Relaxed structures: Fd-3m Si(111) on Fm-3m BaF2(111)

4 cells of Si(111) on 3 of BaF2(111), with [1-10] along [1-21]; the film is strained by −1.8% and −1.8% in the plane and +1.0% along its normal. The learned potential PET-MAD placed the film on the substrate, for up to three pairs of terminations. DFT then relaxed up to 6 Å on each side of the interface, with the rest of the substrate held and the rest of the film rigid, and the same atoms of each slab alone.

The strained slab of Fd-3m Si(111) alone (H4Si64), relaxed in r2SCAN+rVV10:
68
Lattice="0 7.5386 0 -6.5286 -3.7693 0 0 0 38.4" pbc="T T F"
Si -6.459 -0.091 6.656
Si -3.224 1.842 7.549
Si -6.403 3.679 7.53
Si -3.224 5.515 7.527
Si -5.463 -1.815 7.917
Si -2.106 -0.091 7.901
Si -5.466 1.634 7.915
Si -1.922 3.681 7.915
Si -5.375 -1.966 10.287
Si -2.108 -0.087 10.307
Si -5.375 1.793 10.287
Si -2.101 3.683 10.286
Si -4.288 -0.087 11.114
Si -1.018 1.801 11.114
Si -4.283 3.683 11.083
Si -1.018 5.564 11.114
Si -4.286 -0.091 13.461
Si -1.021 1.794 13.461
Si -4.286 3.679 13.461
Si -1.021 5.564 13.461
Si -6.46 -0.091 14.278
Si -3.196 1.794 14.278
Si -6.46 3.678 14.278
Si -3.196 5.563 14.278
Si -6.462 -0.09 16.629
Si -3.197 1.794 16.629
Si -6.462 3.679 16.629
Si -3.197 5.564 16.629
Si -5.372 -1.976 17.446
Si -2.108 -0.091 17.446
Si -5.372 1.794 17.446
Si -2.108 3.678 17.446
Si -5.374 -1.975 19.797
Si -2.109 -0.091 19.797
Si -5.374 1.794 19.797
Si -2.109 3.679 19.797
Si -4.284 -0.091 20.614
Si -1.02 1.794 20.614
Si -4.284 3.678 20.614
Si -1.02 5.563 20.614
Si -4.286 -0.091 22.964
Si -1.021 1.794 22.964
Si -4.286 3.679 22.964
Si -1.021 5.564 22.964
Si -6.46 -0.091 23.782
Si -3.196 1.794 23.782
Si -6.46 3.678 23.782
Si -3.196 5.563 23.782
Si -6.46 -0.093 26.127
Si -3.196 1.792 26.127
Si -6.46 3.676 26.127
Si -3.196 5.561 26.127
Si -5.372 -1.976 26.939
Si -2.108 -0.092 26.939
Si -5.372 1.793 26.939
Si -2.108 3.678 26.939
Si -5.38 -1.977 29.285
Si -2.115 -0.092 29.285
Si -5.38 1.793 29.285
Si -2.115 3.677 29.285
Si -4.291 -0.092 30.072
Si -1.026 1.793 30.072
Si -4.291 3.678 30.072
Si -1.026 5.562 30.072
H -4.29 -0.089 31.565
H -1.026 1.795 31.565
H -4.29 3.68 31.565
H -1.026 5.565 31.565
